Relaxed surfaces of Co13Pt3 (P-6m2)

Miller indices refer to the conventional cell with roughly a = 5.2 Å, c = 8.3 Å. A slab's termination, or an adsorbate's site, needn't be the most stable one. Unless it was free, the lattice is the bulk crystal's, which may come from another functional.

A (10-10) slab (39 Co and 9 Pt atoms, net moment 77.8 μB), relaxed in r2SCAN with the first 16 atoms held:
48
Lattice="5.1254 0 0 0 8.2574 0 0 0 26.8246" pbc="T T F"
Co 1.233 0 11.549
Co 3.893 0 11.549
Co 0 2.026 12.349
Pt 2.563 2.067 12.317
Co 0 6.231 12.349
Pt 2.563 6.191 12.317
Co 1.211 4.129 13.097
Co 3.915 4.129 13.097
Co 0 0 13.796
Co 2.563 0 13.853
Co 1.253 2.026 14.52
Co 3.872 2.026 14.52
Co 1.253 6.231 14.52
Co 3.872 6.231 14.52
Co 0 4.129 15.194
Pt 2.563 4.129 15.276
Co 1.318 0 7.355
Co 3.808 0 7.355
Pt 0 2.107 7.843
Pt 0 6.15 7.843
Co 2.563 2.027 8.034
Co 2.563 6.23 8.034
Co 1.356 4.129 8.603
Co 3.77 4.129 8.603
Co 0 0 9.43
Co 2.563 0 9.404
Co 1.286 2.026 10.07
Co 3.839 2.026 10.07
Co 1.286 6.232 10.07
Co 3.839 6.232 10.07
Co 2.563 4.129 10.7
Pt 0 4.129 10.828
Co 1.321 0 15.992
Co 3.804 0 15.992
Co 2.563 1.995 16.77
Pt 0 2.074 16.752
Pt 0 6.183 16.752
Co 2.563 6.262 16.77
Co 1.362 4.129 17.58
Co 3.763 4.129 17.58
Co 2.563 0 18.248
Co 0 0 18.258
Co 1.348 2.084 18.893
Co 3.777 2.084 18.893
Co 1.348 6.173 18.893
Co 3.777 6.173 18.893
Co 2.563 4.129 19.642
Pt 0 4.129 19.771

A (10-11) slab (39 Co and 9 Pt atoms, net moment 78.1 μB), relaxed in r2SCAN with the first 16 atoms held:
48
Lattice="5.1254 0 0 2.5627 9.3748 0 0 0 24.6929" pbc="T T F"
Co 2.563 0.873 11.02
Pt 5.125 0.834 11.092
Co 1.31 3.044 11.421
Co 3.816 3.044 11.421
Co 2.563 7.641 11.428
Pt 5.125 7.692 11.418
Co 2.563 5.171 11.743
Co 5.125 5.145 11.793
Co 3.773 9.139 13.082
Co 6.477 9.139 13.082
Co 3.816 6.614 13.34
Co 6.435 6.614 13.34
Pt 2.563 1.95 13.371
Co 5.125 1.97 13.419
Co 1.233 4.134 13.673
Co 3.893 4.134 13.673
Pt 2.563 2.904 7.104
Co 5.125 2.929 7.22
Pt 5.125 0.407 7.422
Co 2.563 0.256 7.595
Co 3.753 5.146 7.624
Co 6.497 5.146 7.624
Co 2.563 7.269 7.867
Co 5.125 7.13 8.047
Co 1.354 1.818 9.114
Co 3.771 1.818 9.114
Co 2.563 4.004 9.444
Co 3.818 8.698 9.41
Co 6.433 8.698 9.41
Pt 5.125 4.042 9.472
Co 3.763 6.183 9.811
Co 6.488 6.183 9.811
Pt 5.125 8.097 14.998
Co 2.563 8.19 14.986
Pt 2.563 5.629 15.346
Co 5.125 5.552 15.323
Co 1.242 0.926 15.37
Co 3.883 0.926 15.37
Co 5.125 3.113 15.621
Co 2.563 3.09 15.682
Co 3.887 7.042 16.991
Co 6.364 7.042 16.991
Co 1.233 4.499 17.191
Co 3.892 4.499 17.191
Co 5.125 9.317 17.219
Co 1.304 2.086 17.439
Co 3.822 2.086 17.439
Pt 2.563 9.232 17.388

A (0001) slab (26 Co and 6 Pt atoms, net moment 51.5 μB), relaxed in r2SCAN with the first 16 atoms held:
32
Lattice="5.1254 0 0 -2.5627 4.4388 0 0 0 28.6728" pbc="T T F"
Co 0 0 11.239
Co -1.233 2.248 11.239
Co 1.233 2.248 11.239
Co 0 4.383 11.239
Co 0 1.447 13.265
Pt 2.563 1.48 13.305
Co -1.31 3.715 13.265
Co 1.31 3.715 13.265
Co 1.211 0.699 15.367
Co 3.915 0.699 15.367
Pt 0 2.959 15.367
Co 2.563 3.041 15.367
Pt 2.563 1.48 17.429
Co 0 1.447 17.47
Co -1.31 3.715 17.47
Co 1.31 3.715 17.47
Pt 0 2.959 7.035
Co 1.243 0.717 7.164
Co 3.883 0.717 7.164
Co 2.563 3.004 7.164
Co 0 1.45 9.153
Pt 2.563 1.48 9.193
Co -1.307 3.714 9.153
Co 1.307 3.714 9.153
Co 0 0 19.52
Co -1.237 2.245 19.519
Co 1.237 2.245 19.519
Co 0 4.387 19.519
Co 0 1.475 21.428
Co -1.285 3.701 21.428
Co 1.285 3.701 21.428
Pt 2.563 1.48 21.582

A (10-12) slab (52 Co and 12 Pt atoms, net moment 104.5 μB), relaxed in r2SCAN with the first 26 atoms held:
64
Lattice="5.1254 0 0 0 12.1241 0 0 0 25.7975" pbc="T T F"
Co 0 2.333 10.647
Co 2.563 2.374 10.609
Co 2.563 4.813 11.107
Pt 0 4.865 11.115
Pt 2.563 10.923 11.111
Co 0 10.927 11.163
Co 0 7.412 11.561
Pt 2.563 7.352 11.617
Co 1.233 0.769 12.102
Co 3.893 0.769 12.102
Co 1.31 3.224 12.586
Co 3.816 3.224 12.586
Co 1.253 9.338 12.641
Co 3.872 9.338 12.641
Co 1.352 5.697 13.156
Co 3.773 5.697 13.156
Co 0 11.248 13.632
Co 2.563 11.206 13.671
Co 0 1.563 14.13
Pt 2.563 1.615 14.138
Pt 0 7.673 14.134
Co 2.563 7.677 14.186
Pt 0 4.102 14.64
Co 2.563 4.162 14.584
Co 1.33 9.643 15.125
Co 3.795 9.643 15.125
Co 1.385 0.159 7.274
Co 3.741 0.159 7.274
Co 0 5.39 7.771
Co 2.563 5.563 7.786
Pt 0 2.166 7.98
Co 0 7.94 8.141
Pt 2.563 8.13 8.079
Co 2.563 2.04 8.266
Pt 0 10.52 8.427
Co 2.563 10.624 8.528
Co 1.343 3.976 9.137
Co 3.783 3.976 9.137
Co 1.23 0.473 9.615
Co 3.895 0.473 9.615
Co 1.263 6.482 9.553
Co 3.863 6.482 9.553
Co 1.199 8.946 10.109
Co 3.926 8.946 10.109
Co 1.232 12.091 15.585
Co 3.893 12.091 15.585
Co 1.331 6.053 15.651
Co 3.794 6.053 15.651
Co 1.238 2.432 16.194
Co 3.887 2.432 16.194
Co 2.563 8.006 16.587
Co 0 8.002 16.652
Co 2.563 10.393 17.055
Co 0 4.391 17.212
Pt 0 10.542 17.249
Pt 2.563 4.46 17.309
Co 0 0.872 17.599
Pt 2.563 0.725 17.699
Co 1.25 6.483 18.012
Co 3.875 6.483 18.012
Co 1.231 2.714 18.498
Co 3.894 2.714 18.498
Co 1.339 8.765 18.46
Co 3.786 8.765 18.46

A (20-21) slab (65 Co and 15 Pt atoms, net moment 130.3 μB), relaxed in r2SCAN with the first 32 atoms held:
80
Lattice="5.1254 0 0 2.5627 17.1008 0 0 0 24.0923" pbc="T T F"
Co 1.31 0.617 10.505
Co 3.816 0.617 10.505
Pt 5.125 9.202 10.531
Co 2.563 9.155 10.552
Co 2.563 6.822 11.424
Co 3.795 15.38 11.397
Co 6.456 15.38 11.397
Co 5.125 6.808 11.478
Co 1.31 4.678 11.597
Co 3.816 4.678 11.597
Co 2.563 13.215 11.644
Pt 5.125 13.185 11.602
Co 2.563 2.472 11.702
Pt 5.125 2.451 11.781
Co 3.773 10.991 11.82
Co 6.477 10.991 11.82
Co 1.31 8.591 12.648
Co 3.816 8.591 12.648
Co 5.125 0.028 12.696
Pt 2.563 0.076 12.675
Co 1.233 6.253 13.54
Co 3.893 6.253 13.54
Co 2.563 14.797 13.567
Co 5.125 14.782 13.621
Pt 2.563 4.058 13.745
Co 3.816 12.652 13.74
Co 6.435 12.652 13.74
Co 5.125 4.089 13.787
Co 2.563 10.447 13.846
Pt 5.125 10.425 13.924
Co 1.211 1.864 13.964
Co 3.915 1.864 13.964
Co 2.563 7.965 7.325
Pt 2.563 14.24 7.258
Pt 2.563 3.607 7.449
Co 1.35 5.887 7.423
Co 3.776 5.887 7.423
Co 5.125 7.93 7.368
Co 3.876 16.401 7.363
Co 6.375 16.401 7.363
Co 5.125 3.627 7.523
Co 5.125 14.296 7.458
Co 3.952 12.102 7.558
Co 6.299 12.102 7.558
Pt 5.125 1.248 8.273
Co 3.821 9.745 8.341
Co 6.43 9.745 8.341
Co 2.563 1.128 8.455
Co 1.346 7.381 9.308
Co 3.78 7.381 9.308
Co 3.852 13.782 9.431
Co 6.399 13.782 9.431
Co 2.563 15.897 9.361
Co 5.125 15.896 9.35
Co 2.563 5.181 9.471
Pt 5.125 5.202 9.467
Pt 2.563 11.559 9.637
Co 5.125 11.583 9.552
Co 1.361 2.993 9.652
Co 3.764 2.993 9.652
Co 5.125 8.013 14.816
Pt 2.563 8.067 14.816
Co 3.803 16.607 14.801
Co 6.448 16.607 14.801
Co 3.851 14.252 15.637
Co 6.4 14.252 15.637
Co 2.563 5.656 15.722
Co 5.125 5.682 15.687
Co 1.222 3.502 15.808
Co 3.903 3.502 15.808
Co 5.125 12.192 15.767
Pt 2.563 12.039 15.914
Co 5.125 1.331 15.977
Pt 2.563 1.339 16.129
Co 3.871 9.824 16.085
Co 6.38 9.824 16.085
Co 5.125 15.943 16.712
Co 1.234 7.393 16.815
Co 3.891 7.393 16.815
Pt 2.563 16.057 16.935

A (20-21) slab (65 Co and 15 Pt atoms, net moment 130.7 μB), relaxed in r2SCAN with the first 26 atoms held:
80
Lattice="5.1254 0 0 2.5627 17.1008 0 0 0 24.9103" pbc="T T F"
Pt 5.125 2.451 10.503
Co 3.773 10.991 10.542
Co 6.477 10.991 10.542
Co 5.125 0.028 11.418
Pt 2.563 0.076 11.397
Co 1.31 8.591 11.37
Co 3.816 8.591 11.37
Co 1.233 6.253 12.262
Co 3.893 6.253 12.262
Co 2.563 14.797 12.289
Co 5.125 14.782 12.343
Pt 2.563 4.058 12.467
Co 5.125 4.089 12.509
Co 3.816 12.652 12.462
Co 6.435 12.652 12.462
Co 2.563 10.447 12.568
Pt 5.125 10.425 12.646
Co 1.211 1.864 12.686
Co 3.915 1.864 12.686
Pt 2.563 8.05 13.54
Co 3.816 16.566 13.514
Co 6.435 16.566 13.514
Co 5.125 8.003 13.561
Co 5.125 5.67 14.432
Co 3.893 14.228 14.405
Co 6.358 14.228 14.405
Pt 5.126 1.196 7.105
Co 2.563 1.101 7.3
Co 2.562 15.975 8.046
Pt 5.126 5.148 8.143
Co 1.317 7.302 8.228
Co 3.808 7.301 8.228
Co 5.126 15.877 8.248
Co 1.358 2.981 8.344
Co 3.768 2.981 8.344
Co 2.563 5.167 8.342
Pt 2.563 11.564 8.323
Co 3.755 13.859 8.285
Co 6.496 13.859 8.285
Co 5.126 11.624 8.383
Pt 5.125 9.252 9.134
Co 1.275 0.599 9.224
Co 3.851 0.599 9.224
Co 2.562 9.121 9.347
Co 2.563 6.784 10.204
Co 5.125 6.782 10.219
Co 3.761 15.354 10.181
Co 6.489 15.354 10.181
Co 1.282 4.67 10.317
Co 3.844 4.67 10.317
Co 2.562 13.15 10.333
Pt 5.125 13.192 10.327
Co 2.563 2.48 10.381
Co 2.562 5.679 14.46
Co 1.255 3.528 14.649
Co 3.87 3.528 14.649
Pt 2.563 12.023 14.595
Co 5.125 12.048 14.644
Co 5.125 1.366 14.748
Pt 2.563 1.294 14.798
Co 3.922 9.836 14.874
Co 6.329 9.836 14.874
Co 1.24 7.444 15.736
Co 3.886 7.444 15.736
Co 5.125 15.981 15.677
Pt 2.563 16.055 15.678
Co 1.287 5.156 16.417
Co 3.837 5.156 16.417
Co 5.125 13.664 16.549
Co 2.563 13.644 16.574
Co 2.562 3.029 16.674
Co 3.91 11.469 16.673
Co 6.34 11.469 16.673
Pt 5.125 2.95 16.831
Co 5.125 9.29 16.854
Co 1.299 0.712 16.956
Co 3.826 0.712 16.956
Pt 2.563 9.287 16.994
Co 3.892 15.384 17.68
Co 6.359 15.383 17.68

A (10-13) slab (65 Co and 15 Pt atoms, net moment 130.5 μB), relaxed in r2SCAN with the first 26 atoms held:
80
Lattice="5.1254 0 0 2.5627 15.6687 0 0 0 25.8773" pbc="T T F"
Co 3.795 14.386 10.801
Co 6.456 14.386 10.801
Pt 2.563 5.27 11.596
Co 5.125 5.339 11.553
Co 1.31 1.032 11.75
Co 3.816 1.032 11.75
Pt 2.563 8.872 11.788
Co 5.125 8.865 11.84
Co 5.125 12.428 12.015
Co 2.563 12.476 11.985
Co 1.352 3.349 12.787
Co 3.773 3.349 12.787
Co 2.563 14.773 12.945
Co 1.253 7.02 12.984
Co 3.872 7.02 12.984
Pt 5.125 14.822 12.962
Co 3.893 10.613 13.14
Co 6.358 10.613 13.14
Pt 5.125 1.498 13.935
Co 2.563 1.567 13.892
Pt 5.125 5.099 14.128
Co 3.816 12.929 14.089
Co 6.435 12.929 14.089
Co 2.563 5.093 14.179
Co 5.125 8.703 14.325
Co 2.563 8.655 14.354
Pt 5.125 0.8 7.148
Co 2.563 0.74 7.343
Co 5.126 4.127 7.455
Co 2.564 4.242 7.488
Co 5.125 6.528 8.316
Pt 2.562 6.697 8.272
Co 3.721 10.907 8.282
Co 6.529 10.907 8.283
Co 3.816 14.636 8.4
Co 6.434 14.636 8.4
Co 1.342 2.435 8.505
Co 3.784 2.435 8.505
Pt 5.124 8.993 9.107
Co 2.562 9.046 9.199
Pt 5.124 12.703 9.332
Co 1.262 4.809 9.41
Co 3.864 4.81 9.411
Co 2.562 12.661 9.493
Co 2.563 0.547 9.678
Co 5.125 0.538 9.688
Co 1.2 7.118 10.424
Co 3.924 7.117 10.424
Co 2.563 2.854 10.637
Pt 5.125 2.937 10.649
Co 3.873 10.796 10.664
Co 6.374 10.796 10.666
Co 3.781 15.239 15.134
Co 6.453 15.24 15.136
Co 5.152 10.988 15.248
Co 1.328 3.224 15.306
Co 3.793 3.223 15.304
Pt 2.582 11.035 15.266
Co 1.303 6.883 15.48
Co 3.821 6.88 15.477
Co 2.542 13.394 16.294
Co 3.933 9.166 16.43
Co 6.336 9.171 16.437
Pt 5.104 13.323 16.363
Co 5.117 1.31 16.515
Pt 2.554 1.342 16.614
Co 2.557 4.983 16.585
Co 5.121 4.972 16.666
Co 3.847 11.437 17.449
Co 6.417 11.449 17.424
Co 2.567 7.235 17.485
Co 3.742 15.094 17.466
Co 6.476 15.089 17.468
Co 1.242 3.204 17.696
Co 3.865 3.204 17.694
Pt 5.125 7.342 17.806
Co 5.136 9.781 18.471
Co 1.345 5.355 18.576
Co 3.778 5.352 18.58
Pt 2.565 9.529 18.571

A (10-13) slab (65 Co and 15 Pt atoms, net moment 130.3 μB), relaxed in r2SCAN with the first 32 atoms held:
80
Lattice="5.1254 0 0 2.5627 15.6687 0 0 0 27.2183" pbc="T T F"
Co 1.211 7.121 11.788
Co 3.915 7.121 11.788
Co 2.563 2.877 11.947
Pt 5.125 2.926 11.964
Co 3.816 10.793 11.986
Co 6.435 10.793 11.986
Co 3.795 14.386 12.142
Co 6.456 14.386 12.142
Pt 2.563 5.27 12.937
Co 5.125 5.339 12.894
Co 1.31 1.032 13.091
Co 3.816 1.032 13.091
Pt 2.563 8.872 13.129
Co 5.125 8.865 13.181
Co 2.563 12.476 13.326
Co 5.125 12.428 13.356
Co 1.352 3.349 14.128
Co 3.773 3.349 14.128
Co 1.253 7.02 14.325
Co 3.872 7.02 14.325
Co 2.563 14.773 14.286
Pt 5.125 14.822 14.303
Co 3.893 10.613 14.481
Co 6.358 10.613 14.481
Co 2.563 1.567 15.233
Pt 5.125 1.498 15.276
Co 3.816 12.929 15.43
Co 6.435 12.929 15.43
Co 2.563 5.093 15.52
Pt 5.125 5.099 15.469
Co 2.563 8.655 15.695
Co 5.125 8.703 15.666
Co 3.962 14.626 7.266
Co 6.289 14.626 7.266
Co 1.338 2.723 7.542
Co 3.788 2.723 7.542
Pt 2.563 12.719 8.181
Pt 5.125 0.77 8.31
Co 5.125 12.82 8.315
Co 2.563 0.702 8.484
Co 2.563 4.342 8.767
Co 5.125 4.286 8.764
Co 3.785 10.915 9.513
Co 6.466 10.915 9.513
Pt 2.563 6.729 9.63
Co 5.125 6.572 9.684
Co 3.8 14.551 9.656
Co 6.451 14.551 9.656
Co 1.343 2.445 9.832
Co 3.782 2.445 9.832
Pt 5.125 9.024 10.514
Co 2.563 9.093 10.534
Co 1.281 4.807 10.754
Co 3.844 4.807 10.754
Co 2.563 12.589 10.788
Pt 5.125 12.661 10.821
Co 2.563 0.518 10.978
Co 5.125 0.537 10.983
Co 5.125 11.008 16.536
Co 3.795 15.263 16.509
Co 6.456 15.263 16.509
Co 1.332 3.195 16.665
Co 3.794 3.195 16.665
Pt 2.563 11.076 16.745
Co 1.314 6.876 16.801
Co 3.811 6.876 16.801
Co 2.563 13.491 17.458
Pt 5.125 13.385 17.581
Co 3.856 9.117 17.664
Co 6.395 9.117 17.664
Co 5.125 1.398 17.789
Pt 2.563 1.267 17.908
Co 2.563 4.992 17.93
Co 5.125 4.955 18.017
Co 2.563 7.271 18.796
Co 1.281 3.2 19.042
Co 3.844 3.2 19.042
Pt 5.125 7.34 18.974
Co 1.343 5.391 19.916
Co 3.782 5.391 19.916

A (11-20) slab (52 Co and 12 Pt atoms, net moment 104.8 μB), relaxed in r2SCAN:
64
Lattice="8.2574 0 0 0 8.8775 0 0 0 24.5683" pbc="T T F"
Co 4.129 3.747 7.274
Co 2.072 5.069 7.406
Co 6.186 5.069 7.406
Co 0 6.355 7.456
Pt 4.129 1.393 8.317
Co 4.129 5.856 8.401
Pt 2.11 7.473 8.352
Pt 6.148 7.473 8.352
Co 2.113 2.983 8.497
Co 6.145 2.983 8.497
Co 0 4.254 8.527
Co 0 0.028 8.623
Co 4.129 3.722 9.606
Co 0 2.184 9.695
Co 2.004 5.244 9.701
Co 6.253 5.244 9.701
Co 2.064 0.752 9.754
Co 6.193 0.752 9.754
Co 0 6.69 9.802
Co 4.129 8.176 9.766
Co 2.043 7.45 10.949
Co 6.214 7.45 10.949
Co 0 0.052 11.007
Co 4.129 1.396 10.962
Pt 2.071 3.006 11.031
Pt 6.187 3.006 11.031
Co 0 4.535 11.002
Pt 4.129 5.907 11.01
Co 2.001 0.76 12.235
Co 6.257 0.76 12.235
Co 0 6.681 12.241
Co 4.129 8.193 12.177
Co 0 2.243 12.328
Co 2.001 5.199 12.333
Co 6.257 5.199 12.333
Co 4.129 3.754 12.392
Pt 2.071 7.444 13.537
Pt 6.187 7.444 13.537
Co 0 0.096 13.567
Pt 4.129 1.468 13.558
Co 2.043 3.012 13.619
Co 6.214 3.012 13.619
Co 0 4.491 13.562
Co 4.129 5.835 13.607
Co 0 2.251 14.767
Co 4.129 3.738 14.803
Co 2.064 5.191 14.814
Co 6.193 5.191 14.814
Co 2.004 0.805 14.868
Co 6.253 0.805 14.868
Co 0 6.622 14.873
Co 4.129 8.16 14.962
Co 0 4.467 15.945
Co 0 8.692 16.041
Co 2.113 7.422 16.072
Co 6.145 7.422 16.072
Co 4.129 1.418 16.168
Pt 2.11 3.034 16.216
Pt 6.148 3.034 16.216
Pt 4.129 5.832 16.251
Co 0 1.917 17.112
Co 2.072 0.63 17.162
Co 6.186 0.63 17.162
Co 4.129 8.186 17.294

A (11-21) slab (65 Co and 15 Pt atoms, net moment 131.1 μB), relaxed in r2SCAN with the first 28 atoms held:
80
Lattice="8.8775 0 0 4.4388 8.6459 0 0 0 26.4577" pbc="T T F"
Co 3.715 0.804 11.355
Co 8.154 0.788 11.409
Co 5.886 5.191 11.404
Pt 10.357 5.153 11.392
Co 5.138 2.825 11.938
Co 4.439 7.127 12.005
Co 8.821 7.127 12.005
Co 9.577 2.783 12.073
Co 1.447 0.416 12.606
Pt 5.918 0.455 12.618
Co 3.715 4.82 12.601
Co 8.154 4.803 12.655
Pt 2.959 2.424 13.229
Co 7.479 2.424 13.229
Co 6.686 6.761 13.182
Co 11.125 6.732 13.275
Co 8.154 0.045 13.803
Pt 5.918 4.393 13.84
Co 3.715 0.028 13.856
Co 10.325 4.432 13.852
Co 9.577 2.065 14.385
Co 5.138 2.023 14.52
Co 4.383 6.367 14.453
Co 8.878 6.367 14.453
Co 8.154 4.06 15.049
Co 3.715 4.044 15.103
Pt 5.918 8.341 15.065
Co 10.325 8.302 15.053
Co 9.536 4.356 7.271
Co 8.98 8.439 7.446
Pt 5.944 1.947 7.751
Co 1.49 1.952 7.829
Co 8.187 6.26 7.909
Co 3.582 6.396 7.931
Pt 3.004 3.942 8.241
Co 7.477 3.94 8.31
Co 6.748 8.257 8.405
Co 11.143 8.273 8.516
Pt 5.888 5.87 8.833
Co 3.75 1.509 8.943
Co 8.154 1.517 8.909
Co 10.327 5.976 8.86
Co 9.605 3.576 9.455
Co 5.148 3.524 9.596
Co 4.437 7.877 9.574
Co 8.916 7.851 9.681
Pt 1.493 1.214 10.201
Co 5.876 1.216 10.17
Co 3.729 5.566 10.19
Co 8.12 5.584 10.19
Co 3.074 3.199 10.752
Pt 7.41 3.191 10.782
Co 6.664 7.458 10.817
Co 11.155 7.504 10.783
Co 11.117 6.031 15.629
Co 3.063 1.661 15.709
Pt 7.419 1.659 15.674
Co 6.684 5.98 15.693
Co 5.91 3.644 16.303
Pt 10.354 3.614 16.267
Co 12.523 7.902 16.274
Co 8.179 7.963 16.261
Co 5.159 1.292 16.832
Co 8.812 5.655 16.787
Co 4.516 5.601 16.893
Co 0.709 1.261 17.014
Co 3.802 3.292 17.433
Co 5.875 7.587 17.53
Co 8.146 3.337 17.596
Pt 10.286 7.558 17.711
Co 6.64 5.209 18.019
Co 11.284 5.226 18.002
Co 7.469 0.888 18.141
Pt 3.016 0.942 18.225
Co 7.917 7.117 18.509
Co 3.768 7.196 18.507
Pt 5.92 2.833 18.708
Co 10.311 2.908 18.66
Co 9.118 5.033 19.001
Co 0.704 0.462 19.184

A (11-22) slab (65 Co and 15 Pt atoms, net moment 131.6 μB), relaxed in r2SCAN with the first 32 atoms held:
80
Lattice="8.8775 0 0 0 9.7187 0 0 0 24.1222" pbc="T T F"
Pt 1.48 0.404 10.421
Co 5.886 0.37 10.4
Co 0.699 2.869 10.36
Co 1.447 5.294 10.44
Pt 5.918 5.26 10.419
Co 6.686 7.717 10.379
Co 5.138 2.795 10.48
Co 2.248 7.666 10.461
Co 3.041 2.156 11.509
Pt 7.398 2.156 11.509
Co 8.154 4.633 11.505
Co 0 7.016 11.509
Co 4.383 7.016 11.509
Co 3.715 9.428 11.465
Co 8.154 9.398 11.513
Co 3.715 4.603 11.553
Co 5.138 1.518 12.537
Pt 1.48 3.908 12.596
Co 5.886 3.943 12.617
Co 6.686 6.314 12.639
Co 2.248 6.366 12.556
Co 1.447 8.737 12.577
Pt 5.918 8.772 12.599
Co 0.699 1.443 12.657
Co 8.154 8.076 13.642
Pt 2.959 0.805 13.686
Co 7.479 0.805 13.686
Co 3.715 3.282 13.682
Co 8.154 3.252 13.73
Co 4.439 5.664 13.686
Co 8.821 5.664 13.686
Co 3.715 8.047 13.69
Co 3.023 4.845 7.216
Pt 7.33 4.813 7.155
Co 3.597 2.283 7.279
Co 8.289 2.369 7.348
Co 3.766 7.266 7.35
Co 7.958 7.265 7.428
Co 0.213 9.524 7.45
Co 4.518 9.56 7.401
Pt 5.948 1.783 8.116
Co 5.131 4.211 8.149
Pt 1.449 6.663 8.079
Co 1.47 1.758 8.225
Co 0.702 4.136 8.247
Co 5.84 6.685 8.248
Co 6.67 8.99 8.3
Co 2.388 9.051 8.261
Co 8.114 1.003 9.274
Pt 2.952 3.519 9.348
Co 7.484 3.478 9.322
Co 8.192 5.865 9.349
Co 3.75 1.03 9.361
Co 3.667 5.985 9.351
Co 4.487 8.303 9.412
Co 8.837 8.268 9.439
Co 0.688 0.186 14.741
Co 6.686 5.067 14.689
Co 5.144 0.085 14.839
Co 1.426 2.573 14.807
Pt 5.904 2.587 14.796
Co 2.311 4.998 14.771
Pt 1.477 7.43 14.755
Co 5.945 7.392 14.769
Co 8.192 1.913 15.832
Co 0.113 4.363 15.795
Co 3.657 1.914 15.895
Co 4.349 4.354 15.888
Co 8.12 6.633 15.904
Co 3.699 6.727 15.855
Co 3.036 9.183 15.949
Pt 7.451 9.138 16.014
Co 6.948 3.758 16.747
Co 5.823 1.189 16.842
Co 2.212 3.672 16.765
Co 1.499 6.026 16.794
Co 5.11 8.474 16.779
Pt 5.888 6.066 16.939
Co 0.838 8.457 16.922
Pt 1.467 1.219 16.974

A (11-22) slab (65 Co and 15 Pt atoms, net moment 131 μB), relaxed in r2SCAN:
80
Lattice="8.8775 0 0 0 9.7187 0 0 0 25.2268" pbc="T T F"
Pt 1.482 0.377 7.136
Co 0.722 2.869 7.228
Co 1.424 5.321 7.362
Co 2.288 7.613 7.393
Pt 7.334 2.135 8.224
Co 2.987 2.13 8.26
Co 8.275 9.307 8.326
Co 3.723 4.571 8.371
Co 8.077 4.588 8.448
Co 3.65 9.428 8.352
Co 0.082 6.902 8.467
Co 4.443 6.896 8.456
Pt 5.97 8.812 9.137
Co 5.102 1.536 9.262
Co 5.884 4 9.307
Co 1.496 8.751 9.308
Co 0.671 1.402 9.355
Pt 1.496 3.869 9.376
Co 2.324 6.304 9.369
Co 6.661 6.3 9.374
Co 7.476 0.783 10.403
Co 8.089 8.044 10.402
Co 3.744 8.098 10.434
Pt 2.939 0.853 10.496
Co 8.122 3.212 10.451
Co 3.721 3.284 10.452
Co 4.483 5.61 10.483
Co 8.823 5.61 10.511
Co 5.891 7.425 11.443
Co 5.163 0.073 11.527
Co 0.683 0.175 11.452
Pt 5.902 2.552 11.531
Co 6.687 4.999 11.475
Pt 1.469 7.447 11.527
Co 1.377 2.613 11.58
Co 2.24 4.964 11.59
Co 3.712 6.71 12.518
Co 8.124 1.919 12.618
Co 4.373 4.313 12.613
Co 8.864 4.313 12.613
Co 8.124 6.707 12.609
Co 3.074 9.172 12.613
Pt 7.402 9.172 12.613
Co 3.712 1.916 12.709
Co 2.24 3.661 13.637
Co 1.377 6.012 13.647
Pt 1.469 1.178 13.699
Pt 5.902 6.073 13.696
Co 5.163 8.552 13.7
Co 5.891 1.2 13.783
Co 6.687 3.626 13.752
Co 0.683 8.451 13.775
Co 4.483 3.015 14.743
Co 8.823 3.016 14.716
Pt 2.939 7.772 14.73
Co 3.744 0.528 14.793
Co 8.089 0.582 14.824
Co 3.721 5.341 14.775
Co 8.122 5.414 14.776
Co 7.476 7.843 14.824
Co 2.324 2.321 15.858
Co 6.661 2.325 15.853
Co 5.884 4.626 15.92
Pt 1.496 4.756 15.851
Co 0.671 7.223 15.872
Co 1.496 9.593 15.919
Co 5.102 7.09 15.965
Pt 5.97 9.532 16.09
Co 0.082 1.724 16.76
Co 4.443 1.73 16.771
Co 8.077 4.038 16.779
Co 3.723 4.054 16.856
Co 3.65 8.916 16.875
Co 8.275 9.037 16.901
Co 2.987 6.495 16.967
Pt 7.334 6.491 17.003
Co 2.288 1.012 17.834
Co 1.424 3.304 17.865
Co 0.722 5.756 17.999
Pt 1.482 8.248 18.09
